Monoclinic V9W from first principles

The starting structure is a guess, made by putting other elements into another crystal's structure, and relaxing or resizing it with learned potentials.

Method
We optimised the atoms and lattice with plane-wave r2SCAN in our DFT code, keeping the symmetry. We then ran the hybrid HSE06 (our DFT code) on the result. For comparison we relaxed it with PBEsol (our DFT code).

Computing times, on virtual CPUs of a shared AMD EPYC server
Method | k-points | One run
r2SCAN (our DFT code) | 5×8×4 | 1.9 min on 2 CPUs
r2SCAN (VASP) | 5×8×4 | not given
PBEsol (our DFT code) | 5×8×4 | 2.3 min on 1 CPU
r2SCAN+SOC (our DFT code) | 5×8×4 | 1.9 min on 8 CPUs
HSE06 (our DFT code) | 5×8×4 | 1.7 min on 12 CPUs
One run is the wall time to compute the 20-atom cell from scratch, at fixed geometry with those k-points, plus any analysis of its bands, orbitals and charges, which differs between methods.

HSE06 tends to make a metal's bands too wide and its moments too large, so a GGA is often nearer to measurement. The density of states is a broadened average over interpolated bands, and can be 20% or more from the value at the Fermi level itself.

Structure
The crystal is monoclinic (P21/m). Its primitive cell in extended XYZ format, in Å:
20
Lattice="7.3509 0 -0.0218 0 4.2374 0 -2.4587 0 8.6802" pbc="T T T"
V -0.641 3.178 3.45
V 5.534 1.059 5.209
V -0.642 3.178 6.1
V 5.534 1.059 2.559
V 1.834 3.178 -0.001
V 3.058 1.059 8.66
V 1.818 3.178 2.566
V 3.074 1.059 6.092
V 1.829 3.178 7.828
V 3.063 1.059 0.83
V 4.318 3.178 1.67
V 0.574 1.059 6.989
V 4.319 3.178 4.324
V 0.573 1.059 4.335
V 4.306 3.178 6.952
V 0.587 1.059 1.706
V 6.733 3.178 0.835
V -1.841 1.059 7.824
W 1.815 3.178 5.231
W 3.078 1.059 3.428

Properties
Property | r2SCAN | HSE06 | PBEsol
Formation energy (eV/atom) | −0.019 | n/a | −0.021
Volume per atom (Å³) | 13.51 | n/a | 13.21
Bulk modulus (GPa) | n/a | n/a | 209
Density of states within 0.4 eV of E_F (states/eV per atom) | 1.45 | 1.16 | 1.47

It has no band gap in r2SCAN, and the states at the Fermi level are mainly V d. It has none in HSE06 either.

Stability
At 0 K, PBEsol finds no imaginary vibration at the zone centre.